Relaxed point defects in ScSb3Te6 (R-3m)

Each is one defect in a periodic cell, named by the atoms that it adds and removes. Nearby atoms may have rearranged, and its site needn't be the most stable one. Unless it was free, the lattice is the bulk crystal's, which may come from another functional.

Ni in place of one Sb atom (NiSb17Sc6Te36, charge -1, atomic moments summing to 1.7 μB), relaxed in r2SCAN+rVV10:
60
Lattice="-4.2428 -2.4496 -10.3865 8.4855 4.8991 -10.3865 12.7283 -7.3487 0" pbc="T T T"
Sc 8.485 -0.006 -19.027
Sb 14.876 -3.647 -18.762
Te 14.733 -6.174 -17.189
Te 8.467 -2.325 -17.233
Te 6.493 1.132 -17.207
Te 12.723 -2.443 -17.053
Te 4.26 2.454 -14.148
Te 12.701 -5.037 -13.982
Te 2.017 -1.157 -13.974
Te 10.466 -1.168 -13.982
Te 14.983 -1.143 -14.018
Te 8.479 2.289 -13.977
Te 8.23 -4.75 -13.825
Te 6.449 -1.396 -13.811
Sb 14.839 -3.667 -12.465
Sb 12.72 0.004 -12.479
Sb 8.46 -7.323 -12.427
Sb 2.214 -3.67 -12.44
Sb 10.573 -3.672 -12.414
Sb 19.1 -3.665 -12.441
Sb 4.285 -0.046 -12.447
Ni 6.355 -3.653 -12.207
Sc 8.423 -0.051 -12.179
Sc -0.004 -0.004 -12.174
Te 4.399 -2.534 -10.519
Te 6.363 -6.05 -10.413
Te 10.615 -6.133 -10.388
Te 14.846 -6.118 -10.402
Te 0.007 -2.457 -10.401
Te 8.401 -2.508 -10.428
Te 12.729 -2.442 -10.385
Te 16.971 -2.436 -10.417
Te 6.355 1.232 -10.386
Te 10.596 1.214 -10.422
Te 8.488 4.875 -10.385
Sc 8.49 -4.895 -8.626
Sc 16.962 -4.873 -8.624
Sb 4.262 -4.891 -8.362
Sb 12.743 -4.882 -8.374
Sb -2.125 -1.273 -8.392
Sb 10.594 -1.265 -8.37
Sb 2.14 -1.241 -8.369
Sb 6.356 -1.236 -8.373
Sb 14.823 -1.229 -8.392
Sb 8.482 2.446 -8.359
Te 8.512 -7.21 -6.824
Te 2.005 -3.739 -6.802
Te 6.492 -3.738 -6.807
Te 10.5 -3.747 -6.785
Te 14.96 -3.714 -6.813
Te 4.237 0.144 -6.832
Te 0.02 -0.027 -6.683
Te 8.469 -0.029 -6.653
Te 4.266 -2.445 -3.777
Te 10.484 -6.042 -3.588
Te 14.956 -6.03 -3.617
Te 8.722 -2.419 -3.39
Sb 2.121 -1.224 -2.08
Sc 8.488 -4.834 -1.801
Te 6.362 -3.672 -0.014

Ni in place of one Sb atom (NiSb17Sc6Te36, charge +1), loosely relaxed in r2SCAN+rVV10:
60
Lattice="-4.2428 -2.4496 -10.3865 8.4855 4.8991 -10.3865 12.7283 -7.3487 0" pbc="T T T"
Sc 8.499 -0.012 -19.036
Sb 14.879 -3.659 -18.731
Te 14.737 -6.16 -17.217
Te 8.47 -2.331 -17.214
Te 6.477 1.106 -17.22
Te 12.72 -2.443 -17.039
Te 4.26 2.416 -14.177
Te 12.687 -5.02 -14.012
Te 10.474 -1.157 -14
Te 2.005 -1.149 -14
Te 15.004 -1.098 -14.047
Te 8.457 2.252 -13.993
Te 8.058 -4.669 -13.719
Te 6.501 -1.576 -13.631
Sb 14.853 -3.656 -12.509
Sb 12.732 0.024 -12.524
Sb 6.363 3.663 -12.476
Sb 8.444 -7.365 -12.417
Sb 2.176 -3.645 -12.442
Sb 10.614 -3.643 -12.404
Sb 4.233 -0.049 -12.418
Sc 12.707 -7.345 -12.201
Sc 8.495 -0.027 -12.133
Ni 6.349 -3.668 -12.027
Te 6.368 -5.96 -10.456
Te 4.438 -2.568 -10.543
Te 8.36 -2.54 -10.455
Te 10.595 -6.13 -10.413
Te 14.842 -6.12 -10.435
Te 0.016 -2.46 -10.427
Te 12.731 -2.445 -10.418
Te 16.971 -2.438 -10.436
Te 6.344 1.227 -10.399
Te 10.615 1.214 -10.428
Te 8.474 4.878 -10.414
Sc 16.945 -4.866 -8.653
Sc 8.512 -4.898 -8.627
Sb 12.726 -4.866 -8.415
Sb -2.136 -1.284 -8.399
Sb 10.631 -1.27 -8.368
Sb 6.34 -1.221 -8.372
Sb 14.843 -1.232 -8.4
Sb 8.492 2.442 -8.414
Sb 4.242 -4.881 -8.325
Sb 2.108 -1.216 -8.324
Te 8.523 -7.221 -6.811
Te 1.998 -3.73 -6.786
Te 6.515 -3.723 -6.815
Te 10.527 -3.746 -6.779
Te 14.938 -3.724 -6.828
Te 4.234 0.165 -6.834
Te 0.01 -0.024 -6.687
Te 8.482 -0.027 -6.676
Te 4.282 -2.425 -3.805
Te 10.479 -6.056 -3.604
Te 14.932 -6.029 -3.628
Te 8.875 -2.384 -3.271
Sb 2.106 -1.225 -2.087
Sc 8.494 -4.876 -1.774
Te 6.368 -3.67 -0.019

Ni in place of one Sb atom (NiSb17Sc6Te36, charge -3), relaxed in r2SCAN+rVV10:
60
Lattice="-4.2428 -2.4496 -10.3865 8.4855 4.8991 -10.3865 12.7283 -7.3487 0" pbc="T T T"
Sc 8.471 0.021 -18.981
Sb 14.841 -3.694 -18.714
Te 8.473 -2.277 -17.206
Te 6.48 1.198 -17.177
Te 1.998 1.145 -17.146
Te 12.702 -2.45 -17.015
Te 8.351 -4.792 -14.119
Te 16.97 -4.849 -14.113
Te 14.955 -1.158 -13.969
Te 6.515 -1.133 -13.973
Te 10.474 -1.147 -13.963
Te 12.697 -5.032 -13.94
Te 2.049 -1.149 -13.949
Te 8.514 2.348 -13.939
Ni 6.432 -5.471 -12.657
Sb 8.363 -7.178 -12.517
Sb 4.359 -0.015 -12.523
Sb 2.285 -3.676 -12.406
Sb 10.509 -3.679 -12.418
Sb 14.809 -3.649 -12.409
Sb 19.136 -3.63 -12.377
Sb 12.72 -0.009 -12.412
Sc 0.003 -0.019 -12.167
Sc 8.403 -0.034 -12.195
Te 8.488 -9.785 -10.368
Te 2.108 -6.104 -10.364
Te 10.595 -6.115 -10.398
Te 14.847 -6.121 -10.374
Te 0.021 -2.432 -10.364
Te 8.436 -2.449 -10.364
Te 12.707 -2.439 -10.374
Te 16.966 -2.442 -10.373
Te 6.371 1.237 -10.357
Te 10.591 1.232 -10.373
Te 6.303 -6.066 -10.26
Te 4.299 -2.452 -10.343
Sc 8.48 -4.863 -8.631
Sc 16.963 -4.88 -8.608
Sb 2.212 -1.27 -8.438
Sb 10.54 -1.251 -8.394
Sb -2.102 -1.222 -8.36
Sb 14.799 -1.228 -8.363
Sb 8.495 2.498 -8.378
Sb 12.721 -4.925 -8.344
Sb 4.221 -4.845 -8.345
Sb 6.378 -1.22 -8.341
Te 8.479 -7.182 -6.831
Te 1.966 -3.702 -6.754
Te 6.475 -3.736 -6.794
Te 10.47 -3.746 -6.773
Te 14.969 -3.738 -6.806
Te 4.254 0.146 -6.817
Te 12.714 -7.337 -6.636
Te 8.485 0.003 -6.627
Te 4.304 -2.439 -3.723
Te 10.459 -6.071 -3.596
Te 8.588 -2.542 -3.574
Te 2.346 1.285 -3.639
Sb 2.161 -1.162 -2.088
Sc 8.524 -4.784 -1.797

Ni in place of one Sb atom (NiSb17Sc6Te36, charge -2, atomic moments summing to 0.9 μB), relaxed in r2SCAN+rVV10:
60
Lattice="-4.2428 -2.4496 -10.3865 8.4855 4.8991 -10.3865 12.7283 -7.3487 0" pbc="T T T"
Sc 8.465 -0.013 -19.032
Sb 14.868 -3.632 -18.772
Te 8.445 -2.329 -17.237
Te 1.986 1.084 -17.152
Te 6.479 1.138 -17.208
Te 12.707 -2.455 -17.04
Te 16.973 -4.86 -14.15
Te 12.717 -5.046 -13.972
Te 2.006 -1.178 -13.974
Te 6.428 -1.21 -14.014
Te 10.462 -1.174 -13.988
Te 14.983 -1.127 -13.995
Te 8.489 2.279 -13.946
Te 8.235 -4.702 -13.839
Sb 4.275 0.01 -12.52
Sb 12.698 0.015 -12.451
Sb 8.451 -7.285 -12.429
Sb 2.273 -3.664 -12.39
Sb 10.578 -3.673 -12.426
Sb 14.823 -3.645 -12.437
Ni 6.474 -3.29 -12.444
Sb 6.395 3.684 -12.408
Sc 8.349 -0.136 -12.215
Sc -0.004 -0.012 -12.167
Te 4.41 -2.521 -10.511
Te 8.35 -2.549 -10.474
Te 10.616 -6.134 -10.384
Te 14.845 -6.122 -10.406
Te 0.003 -2.46 -10.395
Te 16.976 -2.451 -10.388
Te 12.729 -2.45 -10.374
Te 6.345 1.208 -10.387
Te 10.58 1.206 -10.419
Te 14.843 1.214 -10.386
Te 8.485 4.859 -10.37
Te 6.358 -6.178 -10.309
Sc 8.479 -4.904 -8.629
Sc 4.247 2.442 -8.602
Sb 4.26 -4.894 -8.37
Sb -2.112 -1.277 -8.389
Sb 2.187 -1.274 -8.423
Sb 10.574 -1.288 -8.387
Sb 6.383 -1.249 -8.355
Sb 14.818 -1.24 -8.379
Sb 12.741 -4.91 -8.348
Sb 8.446 2.45 -8.346
Te 8.515 -7.209 -6.83
Te 1.994 -3.75 -6.814
Te 6.487 -3.752 -6.802
Te 10.49 -3.766 -6.789
Te 14.964 -3.73 -6.801
Te 4.236 0.106 -6.831
Te 0.028 -0.05 -6.684
Te 8.482 -0.074 -6.635
Te 4.266 -2.457 -3.755
Te 10.485 -6.044 -3.569
Te 14.947 -6.024 -3.606
Te 8.809 -2.391 -3.281
Sb 2.131 -1.233 -2.082
Sc 8.495 -4.827 -1.782

Ni in place of one Sb atom (NiSb17Sc6Te36, atomic moments summing to 0.9 μB), loosely relaxed in r2SCAN+rVV10:
60
Lattice="-4.2428 -2.4496 -10.3865 8.4855 4.8991 -10.3865 12.7283 -7.3487 0" pbc="T T T"
Sc 8.513 -0.004 -19.029
Sb 14.88 -3.672 -18.732
Te 14.747 -6.155 -17.205
Te 8.511 -2.287 -17.208
Te 6.497 1.125 -17.215
Te 12.739 -2.43 -17.049
Te 4.26 2.425 -14.167
Te 12.67 -5.022 -13.991
Te 10.469 -1.161 -13.986
Te 2.006 -1.143 -13.993
Te 14.978 -1.137 -14.047
Te 8.457 2.239 -13.975
Te 8.073 -4.673 -13.731
Te 6.479 -1.622 -13.632
Sb 2.173 -3.68 -12.49
Sb 14.844 -3.665 -12.489
Sb 12.731 0.007 -12.503
Sb 6.352 3.667 -12.464
Sb 8.446 -7.349 -12.412
Sb 10.581 -3.642 -12.387
Sb 4.248 -0.073 -12.406
Sc 12.707 -7.354 -12.19
Ni 6.25 -3.743 -12.118
Sc 8.477 -0.055 -12.121
Te 4.437 -2.574 -10.565
Te 6.365 -5.921 -10.502
Te 10.61 -6.129 -10.398
Te 14.848 -6.119 -10.422
Te 0.019 -2.455 -10.422
Te 12.737 -2.434 -10.401
Te 16.971 -2.436 -10.442
Te 6.351 1.234 -10.395
Te 10.618 1.206 -10.411
Te 8.477 4.88 -10.408
Te 8.473 -2.464 -10.331
Sc 16.954 -4.849 -8.651
Sc 8.527 -4.881 -8.618
Sb 4.263 -4.881 -8.351
Sb 12.745 -4.858 -8.402
Sb -2.127 -1.275 -8.415
Sb 10.615 -1.265 -8.372
Sb 6.36 -1.214 -8.366
Sb 14.828 -1.205 -8.391
Sb 8.513 2.443 -8.394
Sb 2.123 -1.214 -8.329
Te 8.525 -7.219 -6.827
Te 2.018 -3.724 -6.798
Te 6.51 -3.726 -6.814
Te 10.536 -3.746 -6.765
Te 14.958 -3.708 -6.821
Te 4.238 0.18 -6.837
Te 0.022 -0.02 -6.689
Te 8.483 -0.001 -6.652
Te 4.255 -2.443 -3.805
Te 10.491 -6.053 -3.604
Te 14.937 -6.038 -3.621
Te 8.692 -2.471 -3.429
Sb 2.1 -1.231 -2.072
Sc 8.48 -4.856 -1.818
Te 6.375 -3.665 -0.031
